Relaxed point defects in Sm2Ho3Si4 (P21/c)

Each is one defect in a periodic cell, named by the atoms that it adds and removes. Nearby atoms may have rearranged, and its site needn't be the most stable one. Unless it was free, the lattice is the bulk crystal's, which may come from another functional.

One interstitial H atom (HHo6Si8Sm4, net moment 1.2 μB), relaxed in r2SCAN with the lattice free:
19
Lattice="-2.1101 -0.0213 7.1735 7.6505 0.0061 0.0352 0.0061 7.7069 -0.0215" pbc="T T T"
Ho 0.003 -0.001 0.093
Sm 5.166 5.251 0.726
Si 2.968 7.511 0.889
Si -0.194 2.968 0.993
Ho 5.164 1.418 1.945
Ho 1.425 5.346 1.952
Si 3.605 3.629 2.837
Si 6.705 6.789 2.806
Sm 1.425 1.311 3.076
H 1.875 6.815 3.644
Ho -1.063 3.866 3.685
Sm 4.047 6.343 4.298
Si -1.283 0.915 4.569
Si 1.866 3.99 4.555
Ho 0.475 6.354 5.349
Ho 4.111 2.485 5.545
Si 5.764 4.795 6.42
Si 2.61 0.247 6.49
Sm 0.353 2.463 6.664

One Sm vacancy (Ho18Si24Sm11, net moment 3.7 μB), relaxed in r2SCAN:
53
Lattice="-2.1405 -7.7181 7.1248 7.664 -7.7181 0.0063 3.383 0 14.2559" pbc="T T T"
Ho 1.436 -2.483 1.749
Ho 5.127 -6.31 1.793
Si 6.694 -8.718 2.695
Si 3.647 -4.077 2.708
Ho -1.065 -3.858 3.558
Sm 4.056 -9.116 4.139
Si 6.288 -6.883 4.404
Si 1.906 -3.602 4.452
Ho 8.053 -9.055 5.296
Ho 4.105 -5.267 5.34
Si 5.711 -10.641 6.237
Si 2.561 -7.491 6.251
Sm 0.343 -5.221 6.557
Ho 5.538 -7.712 7.119
Ho 5.616 -15.317 7.306
Sm 3.031 -10.168 7.739
Sm 3.043 -2.5 7.741
Si 5.249 -12.362 7.915
Si 0.873 -7.973 7.966
Si 8.487 -7.959 8.009
Si 5.317 -4.802 7.993
Ho 6.974 -10.186 8.897
Ho 3.004 -6.311 8.93
Si 4.668 -8.642 9.811
Si 1.552 -3.992 9.869
Sm 6.932 -6.339 10.079
Ho 4.588 -11.688 10.669
Ho 4.433 -3.87 10.694
Sm 1.99 -9.119 11.304
Sm 9.677 -9.061 11.352
Si 7.504 -11.25 11.619
Si 4.219 -6.817 11.566
Ho 5.883 -9.111 12.448
Ho 1.911 -5.283 12.496
Si 3.609 -10.684 13.338
Si 8.075 -7.47 13.398
Si 3.599 -2.944 13.391
Si 0.462 -7.537 13.485
Sm 5.896 -12.993 13.648
Sm 5.855 -5.239 13.639
Ho 3.385 -7.722 14.26
Sm 8.536 -10.203 14.829
Si 6.335 -7.943 15.121
Si 3.172 -4.782 15.134
Ho 4.807 -10.196 15.994
Ho 0.897 -6.342 16.089
Si 6.999 -11.833 16.922
Si 2.539 -8.64 16.953
Sm 4.793 -6.329 17.218
Si 5.265 -11.353 18.672
Si 2.11 -6.797 18.746
Ho 7.468 -12.984 19.604
Ho 3.73 -9.116 19.584
